Relaxed structures from a DFT study of the midpoint of the slip by 1/6[11-2] on (111) in a random fcc Al0.917Mg0.083 alloy

They can include metastable forms and reference structures, such as a clean host or a free molecule. Learned potentials proposed many of the starting structures, and made any amorphous part.

The alloy (Al66Mg6), relaxed in r2SCAN with the slip held at 50% of its length:
72
Lattice="8.5547 -4.9391 0 0 9.8781 0 -0.7129 0.4116 14.0863" pbc="T T T"
Mg 4.964 -1.241 1.27
Al 7.866 -1.222 1.284
Al 0.719 1.236 1.302
Al 3.556 1.267 1.295
Al 6.447 1.285 1.333
Al 2.14 3.703 1.281
Al 4.998 3.717 1.31
Al 7.85 3.705 1.311
Al 3.527 6.138 1.257
Al 6.457 6.122 1.283
Al 0.711 6.173 1.302
Al 2.079 8.643 1.337
Al 7.863 -2.879 3.623
Al 6.451 -0.388 3.648
Al 5.009 2.05 3.609
Al 2.119 2.06 3.612
Al 7.858 2.06 3.638
Al 0.718 4.529 3.631
Al 3.547 4.512 3.61
Al 6.436 4.506 3.642
Al 2.109 6.997 3.634
Mg 4.987 6.99 3.643
Al 0.705 9.469 3.647
Al 3.529 -0.373 3.656
Al 4.992 0.366 5.941
Al 7.868 0.405 5.947
Al 6.457 2.9 5.944
Al 7.843 -4.52 5.964
Al 6.439 -2.053 5.994
Al 2.111 0.388 5.97
Al 0.696 2.876 5.959
Mg 3.58 2.87 5.971
Al 2.134 5.373 5.96
Al 5.008 5.365 5.997
Al 0.711 7.822 5.975
Al 3.541 7.823 5.99
Al 6.426 -3.705 8.309
Al 4.98 -1.269 8.3
Al 7.862 -1.263 8.304
Al 0.701 1.228 8.29
Al 3.54 1.208 8.301
Mg 6.414 1.238 8.285
Al 2.124 3.725 8.305
Al 4.991 3.743 8.328
Al 7.861 3.73 8.304
Al 0.735 6.178 8.298
Al 3.562 6.177 8.303
Al 2.128 8.639 8.304
Al 7.821 -2.892 10.644
Al 3.567 -0.447 10.595
Al 6.434 -0.44 10.63
Al 5.01 2.099 10.633
Al 0.694 4.546 10.627
Al 6.426 4.534 10.639
Al 3.572 4.561 10.634
Al 2.126 6.995 10.62
Al 4.998 6.989 10.631
Al 0.697 9.44 10.646
Mg 2.142 2.046 10.673
Al 7.854 2.065 10.658
Mg 4.994 0.447 12.945
Al 2.125 5.339 12.946
Al 3.54 7.763 12.899
Al 7.845 -4.526 12.983
Al 6.41 -2.074 12.986
Al 2.106 0.365 13.029
Al 7.88 0.418 12.964
Al 0.681 2.885 13
Al 3.56 2.942 13.003
Al 6.44 2.921 12.982
Al 4.993 5.353 12.967
Al 0.711 7.81 12.985

The alloy (Al66Mg6), relaxed in r2SCAN with the slip held at 50% of its length:
72
Lattice="8.5547 -4.9391 0 0 9.8781 0 0 -0.8232 14.0987" pbc="T T T"
Al 7.194 -4.16 1.133
Al 4.21 5.722 1.131
Al 2.823 -1.659 1.22
Al 1.434 0.819 1.203
Al 4.246 0.881 1.227
Al 7.162 0.881 1.223
Al 0.019 3.29 1.214
Al 2.835 3.297 1.198
Al 5.708 3.326 1.205
Al 1.412 5.756 1.196
Al 0.016 8.232 1.198
Mg 5.699 -1.677 1.291
Al 0.021 0.826 3.611
Al 2.82 0.816 3.608
Al 5.725 0.78 3.593
Al 1.454 3.302 3.622
Al 4.266 3.272 3.584
Al 7.136 3.253 3.61
Al 0.02 5.766 3.621
Al 2.823 5.784 3.607
Mg 5.702 5.79 3.552
Al 1.397 8.232 3.626
Al 4.203 -1.607 3.697
Al 7.208 -1.62 3.687
Mg 4.294 1.632 5.948
Al 7.168 1.665 5.932
Al 2.857 4.143 5.945
Al 8.546 4.122 5.947
Al 7.143 -3.295 5.978
Al 5.71 -0.87 5.953
Al 2.813 -0.846 5.978
Al 1.406 1.645 5.955
Al 0.036 4.118 5.956
Al 5.719 4.135 5.958
Al 1.426 6.585 5.962
Al 4.262 6.582 5.971
Al 5.693 -2.505 8.289
Al 1.408 -0.009 8.276
Al 4.254 -0.029 8.29
Mg 7.129 0.008 8.283
Al 0.015 2.445 8.295
Al 2.839 2.497 8.292
Al 5.702 2.508 8.312
Al 1.457 4.949 8.292
Al 4.277 4.938 8.289
Al 7.128 4.935 8.294
Al 0.019 7.431 8.293
Al 2.847 7.402 8.295
Al 8.528 -4.125 10.626
Al 4.28 -1.685 10.6
Al 7.142 -1.669 10.623
Mg 2.853 0.816 10.647
Al 5.726 0.858 10.633
Al 1.407 3.319 10.622
Al 4.287 3.323 10.627
Al 7.137 3.295 10.623
Al 0.011 5.77 10.65
Al 2.851 5.761 10.626
Al 5.703 5.756 10.627
Al 1.414 8.201 10.623
Al 7.143 -3.316 12.948
Al 2.833 4.108 12.933
Al 5.706 4.122 12.942
Al 4.252 6.55 12.946
Al 0.011 9.05 12.938
Al 2.821 -0.856 12.998
Mg 5.691 -0.807 12.966
Al 1.411 1.653 12.984
Al 4.275 1.697 12.99
Al 7.149 1.684 12.965
Al 0.017 4.117 12.972
Al 1.422 6.578 12.965

The alloy (Al66Mg6), relaxed in r2SCAN with the slip held at 50% of its length:
72
Lattice="8.5547 -4.9391 0 0 9.8781 0 0.7129 0.4116 14.0881" pbc="T T T"
Mg 5.699 -1.648 1.219
Al 8.576 -1.649 1.192
Al 1.421 0.821 1.211
Al 4.236 0.855 1.218
Al 7.174 0.86 1.189
Al 2.834 3.286 1.179
Al 5.71 3.294 1.173
Al 8.562 3.305 1.201
Al 4.251 5.736 1.163
Al 7.149 5.724 1.197
Al 1.43 5.768 1.176
Al 2.825 8.235 1.206
Al 4.221 4.105 3.442
Al 8.602 -3.299 3.539
Al 7.196 -0.783 3.538
Al 5.73 1.62 3.456
Al 8.561 1.664 3.504
Al 1.43 4.117 3.498
Al 2.794 6.594 3.505
Al 4.247 -0.797 3.584
Al 2.876 1.657 3.562
Al 7.119 4.086 3.562
Mg 5.694 6.568 3.619
Al 1.416 9.062 3.553
Al 7.811 -2.07 5.927
Al 6.395 0.373 5.901
Al 2.094 2.89 5.928
Mg 5.01 2.884 5.883
Al 7.913 2.898 5.928
Al 0.734 5.339 5.886
Al 3.583 5.38 5.898
Al 2.145 7.81 5.949
Al 4.963 -2.041 6.035
Al 0.73 0.414 5.967
Al 3.522 0.38 5.967
Al 6.48 5.358 6.037
Mg 7.846 1.234 8.247
Al 7.85 -3.695 8.305
Al 6.412 -1.264 8.282
Al 3.543 -1.238 8.306
Al 2.121 1.236 8.269
Al 4.967 1.211 8.261
Al 0.73 3.682 8.266
Al 3.559 3.729 8.261
Al 6.413 3.73 8.311
Al 2.167 6.175 8.263
Al 4.985 6.168 8.303
Al 0.731 8.663 8.293
Al 6.414 -2.885 10.616
Al 4.987 -0.453 10.584
Al 2.116 -0.433 10.624
Al 7.862 -0.434 10.603
Al 0.693 2.05 10.618
Mg 3.568 2.053 10.628
Al 6.443 2.089 10.612
Al 7.848 4.531 10.617
Al 2.125 4.554 10.602
Al 4.999 4.556 10.62
Al 0.73 7 10.628
Al 3.554 6.993 10.614
Al 4.955 -2.093 12.927
Al 7.863 -2.091 12.933
Al 0.714 0.414 12.948
Mg 6.403 0.429 12.927
Al 7.869 2.915 12.948
Al 0.739 5.348 12.948
Al 3.558 5.345 12.937
Al 6.421 5.36 12.946
Al 3.522 0.384 12.982
Al 2.122 2.883 12.968
Al 4.989 2.928 12.972
Al 2.129 7.819 12.95

The alloy (Al66Mg6), relaxed in r2SCAN with the slip held at 50% of its length:
72
Lattice="8.5547 -4.9391 0 0 9.8781 0 -0.7129 0.4116 14.0914" pbc="T T T"
Mg 5.698 -1.644 1.183
Al 1.424 0.823 1.187
Al 4.242 0.859 1.202
Al 7.161 0.86 1.194
Al 0.027 3.295 1.185
Al 2.841 3.298 1.192
Al 5.706 3.3 1.181
Al 4.247 5.725 1.16
Al 7.16 5.729 1.16
Al 1.426 5.761 1.179
Al 0.006 8.231 1.182
Al 2.819 8.225 1.183
Al 4.227 -0.787 3.535
Al 7.177 -0.795 3.532
Al 5.718 1.636 3.481
Al 0.021 1.652 3.506
Al 2.836 1.65 3.514
Al 1.433 4.122 3.529
Al 4.264 4.093 3.511
Al 7.139 4.093 3.506
Al 0.021 6.583 3.503
Al 2.822 6.593 3.505
Mg 5.7 6.575 3.549
Al 1.416 9.057 3.511
Al 5.716 -0.08 5.781
Al 0.007 0.004 5.829
Al 1.393 2.477 5.844
Al 7.204 2.489 5.773
Al 2.84 4.977 5.844
Al 1.429 7.413 5.844
Al 7.155 -2.479 5.89
Al 2.816 -0.012 5.864
Mg 4.302 2.456 5.909
Al -0.002 4.949 5.881
Al 5.725 4.947 5.91
Al 4.241 7.414 5.878
Al 0.691 1.216 8.242
Mg 6.411 1.245 8.194
Al 2.153 3.712 8.226
Al 7.85 3.725 8.247
Al 6.419 -3.698 8.297
Al 4.993 -1.263 8.252
Al 7.881 -1.269 8.277
Al 3.515 1.193 8.305
Al 4.968 3.768 8.346
Al 0.755 6.182 8.266
Al 3.563 6.188 8.277
Al 2.125 8.634 8.264
Al 4.994 -2.883 10.604
Al 7.824 -2.893 10.612
Al 3.564 -0.455 10.574
Al 6.436 -0.431 10.581
Mg 2.133 2.059 10.62
Al 5.014 2.086 10.61
Al 7.85 2.059 10.613
Al 6.428 4.528 10.611
Al 0.703 4.559 10.596
Al 3.566 4.563 10.62
Al 2.13 6.993 10.604
Al 0.698 9.434 10.6
Al 7.848 -4.527 12.932
Al 6.442 -2.086 12.916
Mg 4.979 0.428 12.913
Al 7.866 0.413 12.94
Al 6.439 2.915 12.941
Al 2.124 5.346 12.933
Al 4.994 5.355 12.935
Al 0.704 7.815 12.939
Al 3.528 7.779 12.912
Al 2.099 0.385 12.966
Al 0.7 2.892 12.964
Al 3.561 2.926 12.968

The alloy (Al66Mg6), relaxed in r2SCAN with the slip held at 50% of its length:
72
Lattice="8.5547 -4.9391 0 0 9.8781 0 0 -0.8232 14.0894" pbc="T T T"
Al 7.158 -4.15 1.143
Al 2.828 -1.653 1.18
Mg 5.704 -1.642 1.163
Al 1.42 0.819 1.175
Al 4.247 0.86 1.189
Al 7.157 0.863 1.186
Al 0.023 3.29 1.175
Al 2.839 3.296 1.171
Al 5.703 3.3 1.173
Al 4.248 5.727 1.151
Al 1.424 5.763 1.175
Al 0.006 8.234 1.173
Mg 5.703 -3.302 3.524
Al 1.418 -0.828 3.503
Al 4.246 -0.791 3.527
Al 7.168 -0.792 3.525
Al 0.025 1.645 3.497
Al 2.835 1.644 3.491
Al 5.719 1.643 3.485
Al 1.433 4.123 3.508
Al 4.258 4.103 3.49
Al 7.139 4.089 3.503
Al 0.012 6.592 3.503
Al 2.821 6.59 3.507
Al -0.001 0.006 5.811
Al 2.834 -0.029 5.822
Al 5.714 -0.043 5.818
Al 1.416 2.475 5.829
Al 7.169 2.484 5.82
Al 0.022 4.94 5.827
Al 4.251 -2.474 5.867
Al 7.15 -2.463 5.863
Mg 4.29 2.464 5.857
Al 2.839 4.96 5.85
Al 5.717 4.95 5.864
Al 1.422 7.406 5.853
Al 1.403 0.831 8.109
Al 4.284 0.777 8.149
Al 7.124 -4.106 8.163
Al 5.68 -1.695 8.156
Al 2.836 -1.633 8.197
Mg 7.139 0.829 8.201
Al 0.027 3.269 8.162
Al 2.844 3.269 8.24
Al 5.707 3.349 8.201
Al 1.449 5.762 8.206
Al 4.254 5.76 8.191
Al 0.022 8.279 8.163
Al 7.138 -1.616 10.522
Al 8.532 -4.114 10.555
Al 4.271 -1.711 10.565
Mg 2.845 0.811 10.567
Al 5.697 0.877 10.609
Al 1.405 3.316 10.611
Al 4.298 3.341 10.618
Al 7.145 3.28 10.572
Al 2.856 5.744 10.607
Al 5.722 5.758 10.571
Al 1.405 8.177 10.601
Al 0.024 5.753 10.659
Al 7.157 -3.32 12.883
Mg 5.691 -0.806 12.887
Al 1.415 1.648 12.943
Al 4.268 1.694 12.95
Al 7.143 1.684 12.945
Al 0.014 4.112 12.945
Al 2.842 4.112 12.927
Al 5.711 4.126 12.922
Al 4.249 6.547 12.904
Al 0.005 9.054 12.908
Al 2.814 -0.85 12.954
Al 1.42 6.578 12.95

The alloy (Al66Mg6), relaxed in r2SCAN with the slip held at 50% of its length:
72
Lattice="8.5547 -4.9391 0 0 9.8781 0 0.7129 0.4116 14.0888" pbc="T T T"
Mg 5.699 -1.639 1.133
Al 5.704 3.296 1.136
Al 4.246 5.721 1.142
Al 7.159 5.726 1.123
Al 8.57 -1.643 1.179
Al 1.42 0.821 1.192
Al 4.255 0.865 1.166
Al 7.155 0.866 1.171
Al 2.849 3.294 1.164
Al 8.563 3.3 1.161
Al 1.424 5.765 1.177
Al 2.823 8.212 1.182
Al 8.573 -3.293 3.495
Al 4.24 -0.786 3.51
Al 7.165 -0.791 3.508
Al 2.833 1.642 3.483
Al 5.724 1.643 3.468
Al 8.567 1.655 3.492
Al 1.434 4.116 3.5
Al 4.267 4.101 3.475
Al 7.141 4.093 3.486
Al 2.823 6.587 3.498
Mg 5.703 6.582 3.508
Al 1.417 9.045 3.501
Al 2.824 -0.03 5.829
Al 5.704 -0.045 5.801
Al 8.586 -0.002 5.806
Al 1.412 2.461 5.824
Mg 4.293 2.458 5.837
Al 7.172 2.492 5.798
Al 8.556 4.939 5.82
Al 2.842 4.962 5.828
Al 5.719 4.959 5.848
Al 1.426 7.405 5.843
Al 7.151 -2.457 5.859
Al 4.249 7.412 5.854
Al 1.42 0.809 8.145
Mg 7.129 0.826 8.133
Al 5.683 -1.679 8.162
Al 8.587 -1.673 8.159
Al 4.245 0.791 8.177
Al 2.835 3.316 8.179
Al 5.706 3.341 8.173
Al 8.575 3.308 8.162
Al 1.452 5.772 8.184
Al 4.267 5.769 8.159
Al 7.133 5.759 8.152
Al 2.847 8.23 8.192
Al 7.154 -0.891 10.434
Al 5.707 1.704 10.44
Al 8.52 -3.331 10.468
Al 4.322 -0.823 10.542
Al 8.554 1.633 10.543
Al 1.419 4.145 10.528
Al 7.134 4.11 10.481
Al 4.284 4.177 10.489
Al 2.853 6.601 10.523
Al 5.704 6.579 10.481
Al 1.409 9.007 10.504
Mg 2.836 1.646 10.568
Mg 6.42 0.431 12.83
Al 7.868 -2.089 12.863
Al 0.737 0.432 12.886
Al 4.94 2.892 12.87
Al 7.871 2.939 12.912
Al 3.549 5.342 12.922
Al 6.411 5.342 12.884
Al 4.95 7.748 12.894
Al 2.133 7.823 12.933
Al 3.536 0.372 13.004
Al 2.119 2.914 12.99
Al 0.748 5.375 12.951

The alloy (Al66Mg6), relaxed in r2SCAN with the slip held at 50% of its length:
72
Lattice="8.5547 -4.9391 0 0 9.8781 0 -0.7129 0.4116 14.0987" pbc="T T T"
Mg 2.167 -1.246 1.205
Al 7.846 -1.219 1.298
Al 6.428 1.244 1.3
Al 0.679 1.291 1.268
Al 3.59 1.253 1.276
Al 2.138 3.695 1.293
Al 4.982 3.69 1.298
Al 7.775 3.705 1.273
Al 0.706 6.156 1.282
Al 6.385 6.186 1.291
Al 5.058 -1.197 1.365
Al 3.57 6.095 1.363
Al 7.799 -2.854 3.605
Mg 0.705 -0.392 3.629
Al 3.607 -0.407 3.648
Al 7.832 2.044 3.623
Al 2.182 2.068 3.596
Al 4.999 2.057 3.63
Al 0.714 4.544 3.61
Al 6.374 4.529 3.629
Al 2.152 6.973 3.646
Al 6.432 -0.399 3.661
Al 3.563 4.516 3.657
Al 4.984 6.997 3.653
Mg 0.719 2.876 5.948
Al 6.404 2.875 5.945
Al 3.57 -2.061 5.967
Al 6.385 -2.051 5.968
Al 2.171 0.39 5.995
Al 4.991 0.411 5.969
Al 7.829 0.441 5.973
Al 3.597 2.876 5.972
Al 4.985 5.345 5.972
Al 7.8 5.348 5.961
Al 2.16 5.369 5.968
Al 0.726 7.797 5.972
Al 6.384 -3.685 8.283
Al 2.174 -1.244 8.306
Al 4.991 -1.235 8.306
Al 7.825 -1.211 8.302
Al 0.75 1.241 8.305
Al 3.573 1.235 8.3
Al 6.392 1.213 8.303
Al 2.155 3.715 8.319
Al 4.961 3.699 8.301
Mg 7.834 3.708 8.312
Al 0.727 6.148 8.299
Al 3.569 6.173 8.3
Mg 7.846 -2.903 10.647
Al 3.576 -0.4 10.623
Al 6.39 -0.403 10.65
Al 7.822 2.028 10.639
Al 2.178 2.08 10.617
Al 4.991 2.058 10.633
Al 0.724 4.544 10.64
Al 3.563 4.538 10.648
Al 2.133 6.983 10.616
Al 4.966 6.993 10.636
Al 0.75 9.437 10.642
Al 6.381 4.503 10.662
Al 2.142 0.496 12.897
Al 0.651 7.765 12.907
Al 6.439 -2.059 13.01
Mg 3.541 -2.044 13.042
Al 4.986 0.447 12.987
Al 7.82 0.391 12.973
Al 0.734 2.905 12.987
Al 3.578 2.906 12.968
Al 6.403 2.866 12.973
Al 2.125 5.334 12.984
Al 5.021 5.325 12.985
Al 7.869 5.31 13.002

The alloy (Al66Mg6), relaxed in r2SCAN with the slip held at 50% of its length:
72
Lattice="8.5547 -4.9391 0 0 9.8781 0 0 -0.8232 14.0863" pbc="T T T"
Al 7.114 -4.116 1.197
Mg 2.87 -1.627 1.236
Al 5.753 -1.631 1.25
Al 1.402 0.847 1.211
Al 7.131 0.824 1.205
Al 4.308 0.875 1.169
Al 0.001 3.291 1.225
Al 2.847 3.288 1.205
Al 5.699 3.286 1.196
Al 8.496 3.291 1.173
Al 1.403 5.748 1.222
Al 4.301 5.701 1.224
Al 8.504 -4.081 3.59
Al 7.146 -1.64 3.647
Al 2.909 0.828 3.564
Al 5.713 0.82 3.608
Al 8.53 0.793 3.629
Al 1.438 3.322 3.592
Al 4.275 3.291 3.61
Al 7.082 3.292 3.611
Al 2.868 5.76 3.607
Al 5.699 5.761 3.626
Mg 1.393 8.246 3.647
Al 4.339 -1.654 3.694
Mg 1.435 1.637 5.919
Al 4.308 1.647 5.946
Al 7.117 1.64 5.934
Al 2.871 4.129 5.948
Al 7.096 -3.283 5.959
Al 2.881 -0.843 5.998
Al 5.711 -0.813 5.972
Al 8.548 -0.797 5.966
Al 5.692 4.111 5.953
Al 8.509 4.12 5.96
Al 1.442 6.556 5.962
Al 4.28 6.575 5.962
Al 5.702 -2.466 8.289
Al 8.544 -2.447 8.288
Al 1.462 0.008 8.292
Al 4.286 0.007 8.288
Al 7.114 -0.017 8.295
Al 2.863 2.477 8.302
Al 5.671 2.466 8.289
Mg 8.553 2.473 8.307
Al 1.441 4.908 8.289
Al 4.273 4.93 8.283
Al 7.095 4.958 8.265
Al 2.886 7.4 8.293
Al 4.287 -1.624 10.602
Al 7.112 -1.631 10.633
Mg 0.002 0.805 10.622
Al 2.886 0.835 10.623
Al 5.703 0.826 10.618
Al 8.548 0.797 10.646
Al 1.439 3.305 10.634
Al 4.27 3.295 10.629
Al 7.092 3.267 10.649
Al 2.836 5.745 10.599
Al 5.682 5.755 10.596
Al 1.464 8.208 10.651
Al 2.836 -0.773 12.936
Al 4.279 1.655 12.945
Al 1.388 6.567 12.944
Mg 4.285 6.585 12.95
Al 7.151 -3.285 12.983
Al 5.718 -0.798 12.958
Al 8.551 -0.828 12.961
Al 7.119 1.633 12.955
Al 1.434 1.665 12.98
Al 2.839 4.099 12.97
Al 5.712 4.088 12.951
Al 8.552 4.095 12.984

The alloy (Al66Mg6), relaxed in r2SCAN with the slip held at 50% of its length:
72
Lattice="8.5547 -4.9391 0 0 9.8781 0 0.7129 0.4116 14.0888" pbc="T T T"
Al 5.754 -1.639 1.213
Al 8.554 -1.644 1.19
Al 4.308 0.838 1.172
Al 7.127 0.827 1.177
Al 1.401 0.863 1.188
Al 2.857 3.297 1.162
Al 5.692 3.289 1.193
Al 8.505 3.292 1.183
Al 4.294 5.718 1.232
Al 1.415 5.751 1.175
Al 7.125 5.763 1.218
Mg 2.847 8.239 1.221
Al 2.9 1.651 3.439
Al 4.36 -0.824 3.549
Al 7.144 -0.814 3.521
Al 8.516 1.628 3.492
Al 5.704 1.652 3.509
Al 1.407 4.15 3.453
Al 7.064 4.119 3.531
Al 8.571 -3.244 3.573
Al 4.248 4.105 3.557
Al 2.865 6.547 3.579
Al 5.713 6.585 3.559
Mg 1.407 9.061 3.613
Al 3.542 0.374 5.901
Al 6.402 0.418 5.92
Mg 2.147 2.894 5.875
Al 5.04 2.871 5.939
Al 7.854 2.876 5.9
Al 0.691 5.371 5.915
Al 4.996 -2.062 5.961
Al 7.785 -2.033 5.954
Al 0.661 0.437 6.003
Al 6.419 5.343 5.962
Al 3.615 5.362 5.975
Al 2.185 7.765 6.009
Al 7.798 -3.683 8.27
Al 3.603 -1.234 8.281
Al 6.415 -1.223 8.284
Al 2.183 1.247 8.266
Al 4.995 1.238 8.251
Al 7.82 1.218 8.259
Al 0.701 3.73 8.264
Al 3.58 3.702 8.298
Al 6.392 3.694 8.281
Al 2.146 6.133 8.284
Al 4.991 6.169 8.291
Mg 0.71 8.645 8.31
Al 6.391 -2.885 10.595
Al 2.177 -0.435 10.642
Al 5.002 -0.385 10.589
Al 7.827 -0.392 10.615
Mg 0.715 2.039 10.606
Al 3.604 2.067 10.614
Al 6.419 2.056 10.6
Al 2.153 4.535 10.619
Al 4.99 4.526 10.623
Al 7.801 4.502 10.645
Al 0.699 6.969 10.637
Al 3.543 6.984 10.584
Mg 4.994 -2.059 12.935
Al 6.43 0.437 12.945
Al 3.55 0.462 12.933
Al 5.004 2.884 12.942
Al 0.709 5.343 12.943
Al 3.555 5.335 12.948
Al 2.093 7.806 12.935
Al 7.86 -2.056 12.968
Al 0.706 0.392 12.975
Al 2.151 2.895 12.96
Al 7.828 2.875 12.951
Al 6.43 5.329 12.957

The alloy (Al66Mg6), relaxed in r2SCAN with the slip held at 50% of its length:
72
Lattice="8.5547 -4.9391 0 0 9.8781 0 -0.7129 0.4116 14.0894" pbc="T T T"
Al 7.123 -4.112 1.181
Mg 2.847 -1.645 1.191
Al 5.748 -1.639 1.203
Al 4.294 0.84 1.174
Al 7.129 0.825 1.178
Al 1.409 0.868 1.164
Al 0.003 3.305 1.183
Al 2.858 3.295 1.179
Al 5.698 3.288 1.18
Al 1.417 5.741 1.178
Al 4.293 5.72 1.211
Al -0.048 8.227 1.168
Al 4.325 -0.817 3.539
Al 7.136 -0.817 3.516
Al 5.712 1.647 3.493
Al -0.037 1.678 3.493
Al 2.894 1.666 3.489
Al 1.43 4.126 3.5
Al 4.275 4.112 3.535
Al 7.089 4.123 3.498
Al -0.003 6.571 3.498
Al 5.69 6.583 3.521
Mg 1.417 -0.804 3.556
Al 2.861 6.547 3.56
Al 7.077 -2.463 5.825
Al -0.044 0.033 5.834
Al 5.717 -0.013 5.836
Al 7.125 2.444 5.784
Al 4.335 2.46 5.842
Al -0.01 4.968 5.832
Al 2.911 -0.027 5.878
Mg 1.439 2.469 5.876
Al 5.706 4.919 5.871
Al 2.861 4.959 5.888
Al 1.395 7.416 5.921
Al 4.271 7.391 5.872
Al 7.866 -1.24 8.203
Al 6.405 1.215 8.237
Al 3.561 1.255 8.246
Mg 7.832 3.699 8.242
Al 6.365 6.199 8.242
Al 2.192 -1.239 8.287
Al 5.004 -1.216 8.252
Al 0.749 1.206 8.294
Al 2.143 3.728 8.334
Al 4.939 3.709 8.28
Al 0.72 6.139 8.281
Al 3.558 6.183 8.28
Mg 7.841 -2.895 10.586
Al 3.582 -0.391 10.576
Al 6.404 -0.39 10.593
Al 7.83 2.039 10.616
Al 2.173 2.059 10.621
Al 4.994 2.06 10.59
Al 0.714 4.539 10.614
Al 3.56 4.531 10.632
Al 6.383 4.5 10.623
Al 2.122 6.982 10.58
Al 4.974 6.99 10.579
Al 0.745 9.435 10.625
Mg 3.573 -2.062 12.919
Al 5.002 0.44 12.936
Al 7.832 0.408 12.935
Al 2.126 0.455 12.916
Al 3.573 2.886 12.94
Al 6.404 2.874 12.94
Al 2.127 5.328 12.946
Al 5.008 5.329 12.94
Al 0.667 7.802 12.918
Al 6.437 -2.047 12.953
Al 0.723 2.894 12.952
Al 7.837 5.335 12.958

The alloy (Al66Mg6), relaxed in r2SCAN with the slip held at 50% of its length:
72
Lattice="8.5547 -4.9391 0 0 9.8781 0 0 -0.8232 14.0914" pbc="T T T"
Al 7.121 -4.115 1.171
Mg 2.852 -1.641 1.169
Al 5.75 -1.639 1.192
Al 4.299 0.848 1.169
Al 7.13 0.823 1.173
Al 1.412 0.872 1.15
Al 0 3.304 1.159
Al 2.853 3.294 1.165
Al 5.701 3.287 1.17
Al 8.507 3.283 1.158
Al 1.41 5.74 1.167
Al 4.29 5.719 1.192
Al 5.697 -3.294 3.508
Al 8.517 -3.267 3.476
Mg 1.417 -0.805 3.53
Al 4.331 -0.812 3.531
Al 7.14 -0.813 3.511
Al 8.541 1.627 3.504
Al 2.895 1.667 3.478
Al 5.712 1.652 3.504
Al 1.423 4.133 3.479
Al 4.274 4.111 3.511
Al 7.089 4.113 3.503
Al 2.863 6.549 3.528
Al 8.519 -4.946 5.833
Al 4.277 -2.473 5.84
Al 7.097 -2.453 5.824
Al 5.711 0.006 5.84
Al 8.533 0.025 5.847
Mg 1.428 2.475 5.823
Al 4.313 2.466 5.843
Al 7.124 2.463 5.831
Al 2.87 4.949 5.831
Al 5.697 4.929 5.833
Al 2.889 -0.022 5.869
Al 1.433 7.381 5.863
Al 7.085 -4.065 8.097
Al 1.487 0.845 8.138
Al 4.271 5.763 8.146
Al 2.875 -1.663 8.191
Al 8.541 -1.655 8.217
Al 5.692 -1.638 8.166
Al 4.293 0.83 8.179
Al 7.1 0.791 8.178
Al 2.879 3.302 8.201
Al 5.681 3.296 8.196
Mg 8.549 3.302 8.249
Al 1.436 5.711 8.166
Mg 0 0.795 10.534
Al 5.686 5.747 10.534
Al 4.291 -1.612 10.565
Al 7.102 -1.617 10.599
Al 2.88 0.848 10.579
Al 5.698 0.823 10.599
Al 8.547 0.83 10.562
Al 1.436 3.325 10.6
Al 4.271 3.289 10.614
Al 2.847 5.735 10.553
Al 7.074 3.237 10.67
Al 1.489 8.181 10.662
Al 7.155 -3.293 12.933
Al 2.845 -0.762 12.909
Al 5.711 -0.794 12.939
Al 8.546 -0.826 12.915
Al 7.121 1.627 12.94
Al 1.43 1.661 12.929
Al 4.281 1.656 12.933
Al 2.836 4.1 12.938
Al 5.718 4.095 12.937
Al 1.378 6.558 12.912
Mg 4.288 6.583 12.894
Al 0.002 9.037 12.962

The alloy (Al66Mg6), relaxed in r2SCAN with the slip held at 50% of its length:
72
Lattice="8.5547 -4.9391 0 0 9.8781 0 0.7129 0.4116 14.0881" pbc="T T T"
Al 4.288 0.848 1.149
Al 1.419 0.875 1.137
Al 2.856 3.295 1.144
Mg 2.855 8.235 1.135
Al 5.739 -1.637 1.191
Al 8.569 -1.634 1.176
Al 7.122 0.823 1.179
Al 5.689 3.293 1.154
Al 8.5 3.272 1.166
Al 1.418 5.742 1.163
Al 4.301 5.725 1.158
Al 7.124 5.757 1.181
Al 8.515 -3.268 3.471
Al 4.325 -0.81 3.516
Al 7.137 -0.82 3.506
Al 8.543 1.622 3.495
Al 2.897 1.669 3.461
Al 5.709 1.654 3.492
Al 1.432 4.131 3.474
Al 4.275 4.116 3.494
Al 7.086 4.109 3.494
Al 2.869 6.551 3.51
Al 5.693 6.586 3.497
Mg 1.417 9.075 3.516
Al 7.1 -2.462 5.823
Al 5.712 0.007 5.829
Al 8.539 0.025 5.841
Mg 1.428 2.463 5.814
Al 4.307 2.478 5.819
Al 7.118 2.456 5.815
Al 5.697 4.936 5.826
Al 8.515 4.931 5.831
Al 2.869 4.952 5.825
Al 1.435 7.38 5.839
Al 4.282 7.408 5.827
Al 2.889 -0.018 5.859
Al 5.711 -1.644 8.14
Al 4.291 0.84 8.137
Al 5.677 3.287 8.149
Al 4.265 5.76 8.138
Al 7.108 5.778 8.132
Al 8.536 -1.63 8.182
Al 1.458 0.831 8.182
Al 7.114 0.8 8.18
Al 2.86 3.309 8.174
Mg 8.554 3.289 8.196
Al 1.436 5.736 8.177
Al 2.879 8.22 8.161
Al 4.276 -0.791 10.407
Al 5.665 6.534 10.406
Al 7.094 -0.824 10.545
Al 5.709 1.636 10.493
Al 2.9 1.668 10.475
Al 4.267 4.103 10.476
Al 7.079 4.063 10.515
Al 1.441 4.159 10.515
Al 2.877 6.606 10.515
Al 1.47 9.054 10.541
Mg 8.543 -3.309 10.56
Al 8.555 1.622 10.556
Mg 5.01 -2.059 12.824
Al 3.557 0.451 12.858
Al 6.438 0.466 12.938
Al 2.117 2.865 12.881
Al 4.989 2.893 12.89
Al 7.824 2.884 12.939
Al 0.71 5.348 12.944
Al 3.546 5.306 12.904
Al 6.446 5.344 12.881
Al 2.07 7.782 12.904
Al 7.879 -2.014 13.001
Al 0.722 0.376 12.986
